Relaxed structures: Pm-3n Nb3Sn(100) on Pnma SrRuO3(101)

2 cells of Nb3Sn(100) on 1 of SrRuO3(101), with [01-1] along [010]; the film is strained by +4.9% and +4.9% in the plane and −3.3% along its normal. The learned potential PET-MAD placed the film on the substrate, for up to three pairs of terminations. DFT then relaxed up to 6 Å on each side of the interface, with the rest of the substrate held and the rest of the film rigid, and the same atoms of each slab alone.

The interface (30 Nb, 36 O, 12 Ru, 10 Sn and 12 Sr atoms), relaxed in r2SCAN+rVV10:
100
Lattice="7.8481 0 0 0 7.8487 0 0 0 35.84" pbc="T T F"
Sr 5.886 1.972 6.582
Sr 5.886 5.922 6.607
O 4.149 0.164 6.681
O 7.623 0.164 6.681
O 0.225 3.631 6.683
O 3.699 3.631 6.683
Sr 1.962 1.823 6.783
Sr 1.962 5.722 6.757
O 5.886 3.64 8.442
O 4.149 5.834 8.415
O 7.623 5.834 8.415
O 1.962 7.593 8.413
Ru 0 3.873 8.644
Ru 3.924 3.873 8.644
Ru 0 7.797 8.644
Ru 3.924 7.797 8.644
O 1.962 4.105 8.847
O 5.886 0.152 8.875
O 0.225 1.911 8.873
O 3.699 1.911 8.873
Sr 5.886 2.023 10.532
Sr 5.886 5.922 10.506
O 4.149 4.114 10.606
O 7.623 4.114 10.606
O 0.225 7.581 10.607
O 3.699 7.581 10.607
Sr 1.962 1.823 10.681
Sr 1.962 5.774 10.707
O 7.705 1.922 12.29
O 1.951 3.736 12.3
O 5.878 7.654 12.287
O 4.042 1.928 12.434
Ru 3.907 3.909 12.584
Ru 7.837 3.877 12.571
Ru 3.928 7.8 12.561
Ru 7.815 7.814 12.594
O 1.944 0.06 12.744
O 3.726 5.854 12.706
O 5.869 3.993 12.771
O 0.108 5.841 12.81
Sr 5.806 5.904 14.34
Sr 1.96 1.881 14.36
O 4.243 0.016 14.497
O 7.55 0.281 14.544
Sr 5.812 2.025 14.527
O 0.276 3.612 14.489
O 3.621 3.929 14.553
Sr 1.901 5.82 14.583
O 7.521 5.847 16.104
O 1.904 7.752 16.143
O 5.87 3.883 16.151
O 3.446 2.003 16.321
Ru 3.979 0.019 16.599
Ru 0.085 3.86 16.578
Ru 3.895 3.937 16.726
Ru 7.746 7.772 16.708
O 5.851 0.662 16.898
O 1.965 4.536 16.887
O 4.455 5.929 16.936
O 0.379 1.911 17.05
Nb 6.307 5.298 17.599
Nb 2.225 1.264 17.684
Nb 1.704 4.319 18.848
Nb 3.632 6.392 18.849
Nb 5.628 0.413 18.867
Nb 7.497 2.537 18.922
Sn 4.546 3.253 19.173
Sn 0.612 7.122 19.186
Nb 2.485 1.404 20.296
Nb 6.431 5.34 20.278
Sn 0.591 3.415 21.542
Sn 4.51 7.322 21.517
Nb 7.421 0.531 21.606
Nb 5.546 2.353 21.649
Nb 3.501 4.449 21.602
Nb 1.625 6.275 21.675
Nb 2.53 1.439 22.858
Nb 6.448 5.357 22.864
Nb 5.494 0.501 24.135
Nb 7.389 2.397 24.134
Sn 4.479 3.41 24.136
Nb 1.57 4.426 24.135
Nb 3.465 6.322 24.134
Sn 0.555 7.334 24.136
Nb 2.517 1.445 25.433
Nb 6.442 5.369 25.433
Sn 0.554 3.407 26.579
Sn 4.478 7.331 26.579
Nb 5.487 2.395 26.749
Nb 1.563 6.319 26.749
Nb 7.395 0.493 26.763
Nb 3.471 4.417 26.763
Nb 2.525 1.438 28.093
Nb 6.449 5.362 28.093
Nb 5.441 0.421 29.032
Nb 7.487 2.435 29.035
Nb 1.517 4.346 29.032
Nb 3.563 6.359 29.035
Sn 4.497 3.39 29.393
Sn 0.573 7.315 29.393

The strained slab of Pm-3n Nb3Sn(100) alone (30 Nb and 10 Sn atoms), relaxed in r2SCAN+rVV10:
40
Lattice="7.8481 0 0 0 7.8487 0 0 0 25.6" pbc="T T F"
Nb 3.06 0.878 7.017
Nb 5.804 5.984 7.016
Sn 4.432 3.431 7.964
Sn 0.509 7.355 7.964
Nb 5.419 0.492 8.373
Nb 7.393 2.466 8.352
Nb 1.472 4.393 8.352
Nb 3.447 6.368 8.372
Nb 2.448 1.49 9.348
Nb 6.419 5.368 9.347
Nb 7.343 0.547 10.702
Nb 5.475 2.417 10.699
Nb 3.391 4.443 10.702
Nb 1.522 6.311 10.699
Sn 0.509 3.428 10.816
Sn 4.433 7.353 10.841
Nb 2.478 1.46 12.013
Nb 6.39 5.394 12.013
Nb 5.447 0.519 13.291
Nb 7.342 2.415 13.29
Sn 4.432 3.428 13.291
Nb 1.523 4.444 13.291
Nb 3.418 6.34 13.29
Sn 0.508 7.353 13.291
Nb 2.47 1.463 14.589
Nb 6.394 5.387 14.589
Sn 0.507 3.425 15.735
Sn 4.431 7.349 15.735
Nb 7.347 0.511 15.918
Nb 5.44 2.413 15.905
Nb 3.423 4.436 15.918
Nb 1.516 6.337 15.905
Nb 2.478 1.456 17.249
Nb 6.402 5.38 17.249
Nb 5.393 0.44 18.188
Nb 7.44 2.453 18.19
Nb 1.469 4.364 18.188
Nb 3.516 6.378 18.19
Sn 4.45 3.409 18.548
Sn 0.526 7.333 18.548

The interface (30 Nb, 36 O, 12 Ru, 10 Sn and 12 Sr atoms), relaxed in r2SCAN+rVV10:
100
Lattice="7.8481 0 0 0 7.8487 0 0 0 38.4" pbc="T T F"
Sr 5.886 1.972 7.588
Sr 5.886 5.922 7.614
O 4.149 0.164 7.688
O 7.623 0.164 7.688
O 0.225 3.631 7.69
O 3.699 3.631 7.69
Sr 1.962 1.823 7.79
Sr 1.962 5.722 7.764
O 5.886 3.64 9.449
O 4.149 5.834 9.422
O 7.623 5.834 9.422
O 1.962 7.593 9.42
Ru 0 3.873 9.651
Ru 3.924 3.873 9.651
Ru 0 7.797 9.651
Ru 3.924 7.797 9.651
O 5.886 0.152 9.882
O 0.225 1.911 9.88
O 3.699 1.911 9.88
O 1.962 4.105 9.853
Sr 5.886 2.023 11.538
Sr 5.886 5.922 11.512
O 4.149 4.114 11.612
O 7.623 4.114 11.612
O 0.225 7.581 11.614
O 3.699 7.581 11.614
Sr 1.962 1.823 11.688
Sr 1.962 5.774 11.714
O 4.119 1.937 13.314
O 1.959 3.711 13.311
O 5.879 7.614 13.32
O 7.637 1.935 13.414
Ru 3.923 3.898 13.597
Ru 7.839 3.914 13.574
Ru 3.925 7.82 13.582
Ru 7.834 7.805 13.586
O 0.233 5.86 13.695
O 1.956 0.19 13.76
O 5.881 4.103 13.793
O 3.704 5.86 13.793
O 4.171 0.222 15.483
Sr 5.915 1.983 15.524
O 3.676 3.669 15.497
O 0.252 3.873 15.488
O 7.562 7.842 15.49
Sr 1.955 1.917 15.605
Sr 1.939 5.789 15.627
Sr 5.901 5.938 15.572
O 5.839 3.861 17.133
O 1.907 7.751 17.144
O 4.013 5.889 17.154
O 0.094 1.959 17.254
Ru 7.73 3.846 17.592
Ru 3.813 7.776 17.57
Ru 0.048 0.098 17.721
O 5.853 0.199 17.748
O 3.709 1.983 17.729
Ru 3.981 4.018 17.683
O 1.932 4.115 17.743
O 7.647 5.909 17.677
Nb 3.753 1.974 19.643
Nb 7.679 5.897 19.613
Nb 5.757 0.034 19.652
Nb 1.848 3.968 19.65
Sn 6.729 3.004 19.811
Sn 2.817 6.916 19.795
Nb 0.792 0.959 20.787
Nb 4.712 4.887 20.794
Nb 5.666 1.896 22.168
Sn 2.755 2.918 22.22
Nb 1.738 5.83 22.161
Sn 6.683 6.836 22.211
Nb 3.8 0.04 22.295
Nb 7.729 3.966 22.298
Nb 0.793 0.959 23.419
Nb 4.718 4.884 23.423
Nb 3.749 1.881 24.751
Sn 6.659 2.899 24.751
Nb 1.72 3.914 24.752
Nb 7.673 5.805 24.751
Sn 2.735 6.823 24.751
Nb 5.644 7.838 24.752
Nb 0.776 0.938 26.03
Nb 4.7 4.862 26.03
Sn 2.736 2.899 27.228
Sn 6.66 6.823 27.228
Nb 5.64 1.879 27.386
Nb 7.68 3.921 27.387
Nb 1.716 5.803 27.386
Nb 3.756 7.846 27.387
Nb 0.783 0.933 28.622
Nb 4.707 4.857 28.622
Nb 3.693 1.937 29.733
Nb 1.785 3.85 29.739
Nb 7.617 5.862 29.733
Nb 5.709 7.774 29.739
Sn 6.661 2.893 30.134
Sn 2.737 6.817 30.134
Nb 0.783 0.942 30.952
Nb 4.707 4.867 30.952

The strained slab of Pm-3n Nb3Sn(100) alone (30 Nb and 10 Sn atoms), relaxed in r2SCAN+rVV10:
40
Lattice="7.8481 0 0 0 7.8487 0 0 0 25.6" pbc="T T F"
Sn 6.549 2.796 7.073
Sn 2.625 6.72 7.073
Nb 3.71 1.721 7.449
Nb 1.552 3.885 7.448
Nb 7.634 5.645 7.449
Nb 5.477 7.81 7.448
Nb 0.729 0.9 8.418
Nb 4.654 4.825 8.418
Nb 7.641 3.89 9.673
Nb 3.716 7.814 9.673
Nb 5.601 1.848 9.791
Sn 2.72 2.893 9.843
Nb 1.677 5.772 9.791
Sn 6.644 6.817 9.843
Nb 0.76 0.932 11.005
Nb 4.684 4.856 11.005
Nb 5.665 0.019 12.331
Nb 3.769 1.91 12.33
Sn 6.679 2.928 12.33
Nb 1.74 3.943 12.331
Nb 7.693 5.834 12.33
Sn 2.755 6.852 12.33
Nb 0.796 0.967 13.608
Nb 4.72 4.891 13.608
Sn 2.757 2.928 14.807
Sn 6.681 6.852 14.807
Nb 3.777 0.026 14.965
Nb 5.66 1.908 14.965
Nb 7.701 3.95 14.965
Nb 1.736 5.832 14.965
Nb 0.804 0.962 16.201
Nb 4.728 4.886 16.201
Nb 3.713 1.966 17.312
Nb 1.805 3.878 17.318
Nb 7.637 5.891 17.312
Nb 5.73 7.803 17.318
Sn 6.681 2.922 17.713
Sn 2.757 6.846 17.713
Nb 0.804 0.971 18.531
Nb 4.728 4.896 18.531
